Relaxed point defects in SnS2 (Fd-3m)

Each is one defect in a periodic cell, named by the atoms that it adds and removes. Nearby atoms may have rearranged, and its site needn't be the most stable one. Unless it was free, the lattice is the bulk crystal's, which may come from another functional.

One interstitial Zn atom (S32Sn16Zn, charge +1, atomic moments summing to 0.6 μB), relaxed in r2SCAN:
49
Lattice="0 10.4399 0 -10.4399 0 0 0 0 10.4399" pbc="T T T"
S -10.384 2.595 0.01
S -2.617 5.268 0.001
S -5.148 7.821 0.007
S -2.543 10.42 0.016
Zn -2.629 0.067 2.539
S -0.032 0.068 2.539
S -2.623 7.911 2.533
Sn -7.821 0.022 2.587
S -7.833 2.609 2.558
S -2.54 2.589 2.631
Sn -10.38 2.67 2.583
S -10.437 5.218 2.608
S -5.161 5.276 2.556
Sn -2.578 5.262 2.585
Sn -5.224 7.823 2.58
S -7.771 7.876 2.608
S -5.139 10.425 2.625
S -2.621 0.073 5.138
Sn -5.221 0.03 5.226
S -5.152 2.604 5.225
Sn -2.584 2.673 5.233
S -0.015 2.668 5.157
S -2.549 5.225 5.168
Sn -10.399 5.253 5.201
S -7.832 5.278 5.219
S -10.375 7.831 5.22
Sn -7.8 7.847 5.2
S -5.218 7.897 5.153
S -7.768 10.439 5.173
S -5.158 0.049 7.774
Sn -2.578 0.023 7.785
S 0.001 0.003 7.828
Sn -5.203 2.644 7.811
S -2.614 2.604 7.785
S -7.771 2.651 7.837
Sn -7.796 5.241 7.808
S -5.208 5.213 7.834
S -10.384 5.279 7.77
Sn -10.401 7.848 7.797
S -7.834 7.83 7.769
S -2.55 7.883 7.819
Sn -10.384 0.022 10.377
S -7.838 0.052 10.439
Sn -7.802 2.642 10.408
S -5.225 2.655 10.39
S -7.773 5.213 10.396
Sn -5.206 5.235 10.403
Sn -2.581 7.82 10.371
S -0.012 7.888 10.381

One interstitial Zn atom (S64Sn32Zn, charge +2), relaxed in r2SCAN:
97
Lattice="-10.4399 0 10.4399 0 10.4399 10.4399 -10.4399 10.4399 0" pbc="T T T"
Sn -5.215 5.225 0.025
S -2.618 2.641 2.64
Sn -0.081 2.616 2.62
S -5.201 5.238 2.591
Sn -2.635 5.226 2.605
S -7.803 7.827 2.642
Sn -5.216 7.806 2.606
Sn -7.823 10.362 2.622
S -10.389 10.489 2.585
Sn -5.212 0.024 5.222
S -5.202 2.59 5.239
Sn -2.635 2.603 5.227
Sn -10.417 5.231 5.225
S -7.852 5.24 5.242
S -2.613 5.189 5.187
Sn -0.076 5.208 5.211
S -10.408 7.799 5.244
Sn -7.839 7.807 5.228
S -5.251 7.825 5.192
S -7.794 10.399 5.184
Sn -5.231 10.36 5.214
S -13.084 10.474 5.247
S -10.483 13.085 5.184
S -7.801 2.646 7.825
Sn -5.212 2.608 7.807
S -10.403 5.248 7.792
Sn -7.835 5.231 7.808
S -5.252 5.195 7.824
Sn -10.441 7.834 7.83
S -7.855 7.799 7.797
Sn -13.048 10.442 7.83
Sn -2.61 10.433 7.835
S -15.632 10.478 7.79
S -5.194 10.488 7.78
S -13.082 13.025 7.797
S -10.386 15.681 7.776
Sn -10.443 18.266 7.834
S -13.018 7.867 7.858
S -2.583 7.856 7.862
S -10.474 10.41 7.863
S -7.794 13.085 7.873
Sn -5.229 13.056 7.913
Sn -7.821 15.647 7.906
Sn -7.824 2.617 10.362
S -7.794 5.183 10.398
Sn -5.23 5.212 10.362
Sn -13.047 7.836 10.436
S -10.469 7.867 10.406
S -13.016 10.413 10.404
Sn -10.441 10.442 10.437
S -2.581 10.406 10.411
S -15.699 13.087 10.4
S -5.25 13.08 10.449
S -7.799 15.629 10.442
Sn -13.049 18.268 10.44
S -10.47 18.296 10.413
Sn -10.444 20.873 10.441
S -10.393 2.58 10.493
S -13.087 5.249 10.478
S -15.634 7.794 10.476
S -5.197 7.777 10.492
S -18.299 10.489 10.498
S -7.857 10.474 10.474
S -10.408 13.026 10.471
Sn -7.838 13.043 10.464
S -13.105 15.683 10.496
S -13.085 7.794 13.023
S -10.402 10.477 13.021
Sn -7.834 10.463 13.041
S -18.311 13.009 13.011
Sn -10.417 13.047 13.041
S -7.85 13.029 13.031
S -15.621 15.7 13.01
S -13.102 18.216 13.027
S -10.485 5.181 13.088
S -7.795 7.873 13.086
Sn -5.229 7.912 13.059
S -15.7 10.398 13.091
S -5.249 10.45 13.078
S -13.011 13.087 13.089
S -10.435 15.633 13.081
Sn -12.972 15.651 13.06
Zn -16.962 14.347 14.356
S -7.798 10.445 15.625
S -10.434 13.085 15.629
S -13.009 15.622 15.623
S -15.696 18.313 15.624
S -10.389 7.773 15.686
Sn -7.822 7.906 15.652
S -13.106 10.488 15.691
S -15.62 13.007 15.704
Sn -12.971 13.057 15.655
S -18.308 15.696 15.7
S -13.102 13.019 18.223
S -18.295 18.212 18.219
S -10.474 10.405 18.305
S -15.698 15.621 18.316

One interstitial Zn atom (S64Sn32Zn), relaxed in r2SCAN:
97
Lattice="-10.4399 0 10.4399 0 10.4399 10.4399 -10.4399 10.4399 0" pbc="T T T"
S -2.584 2.628 2.636
Sn -2.605 5.181 2.617
S -5.2 5.256 2.581
Sn -5.249 7.806 2.608
S -7.802 7.859 2.632
Sn -7.887 10.449 2.603
S -10.437 10.475 2.571
S -5.194 2.581 5.243
Sn -2.616 2.619 5.22
Sn -10.443 5.228 5.217
S -2.584 5.192 5.204
Sn -0.002 5.215 5.22
S -7.869 5.259 5.237
S -10.42 7.806 5.243
Sn -7.841 7.83 5.221
S -5.256 7.867 5.185
S -7.803 10.415 5.196
Sn -5.25 10.441 5.245
S -13.09 10.475 5.224
S -10.477 13.077 5.183
Sn -5.224 2.618 7.823
Sn -7.833 5.225 7.827
S -10.423 5.26 7.792
Sn -10.44 7.831 7.822
S -7.868 7.813 7.794
Sn -0.004 7.826 7.828
S -15.644 10.479 7.802
Sn -13.059 10.451 7.773
S -5.202 10.47 7.797
S -13.082 13.033 7.796
Sn -5.229 13.055 7.833
S -10.419 15.691 7.796
Sn -7.835 15.659 7.827
S -7.801 2.642 7.859
S -5.248 5.193 7.857
S -13.028 7.862 7.86
S -2.586 7.851 7.855
S -10.467 10.415 7.858
Sn -2.609 10.432 7.87
S -7.802 13.072 7.858
Sn -7.838 2.618 10.436
S -7.803 5.193 10.411
Sn -5.226 5.231 10.434
Sn -13.053 7.809 10.414
Sn -2.614 7.828 10.431
S -10.476 7.869 10.406
Sn -10.417 10.443 10.411
S -2.58 10.411 10.423
S -15.697 13.093 10.404
Sn -7.827 13.055 10.432
S -5.248 13.078 10.411
S -7.801 15.627 10.416
S -13.084 15.695 10.45
Sn -5.227 15.655 10.435
S -10.476 18.307 10.408
S -10.419 2.58 10.467
S -13.081 5.259 10.462
S -15.631 7.798 10.472
S -5.193 7.81 10.467
S -13.015 10.406 10.474
S -18.299 10.479 10.457
S -7.865 10.47 10.457
S -10.412 13.017 10.47
Sn -10.441 2.619 13.045
Sn -5.23 7.829 13.045
S -13.092 7.876 13.012
Zn -13.081 10.461 13.023
S -10.482 10.48 13.009
S -18.305 13.031 13.018
S -7.866 13.026 13.02
Sn -10.418 13.075 13.047
S -15.649 15.695 13.016
Sn -13.063 15.713 13.037
S -13.086 18.262 13.015
S -10.458 5.191 13.077
S -7.805 7.853 13.075
S -15.625 10.403 13.085
Sn -7.792 10.435 13.05
S -5.239 10.411 13.08
S -13.016 13.007 13.082
S -10.469 15.627 13.071
S -7.812 10.405 15.636
S -13.092 10.477 15.62
S -10.476 13.085 15.622
S -13.029 15.626 15.63
S -15.691 18.308 15.623
S -10.412 7.793 15.688
Sn -7.832 7.826 15.658
Sn -5.235 10.445 15.664
S -15.631 13.015 15.688
Sn -13.053 13.073 15.68
S -18.305 15.691 15.683
S -13.082 13.023 18.233
S -18.307 18.242 18.235
S -10.464 10.405 18.289
S -15.685 15.626 18.3
Sn -10.437 10.443 20.866
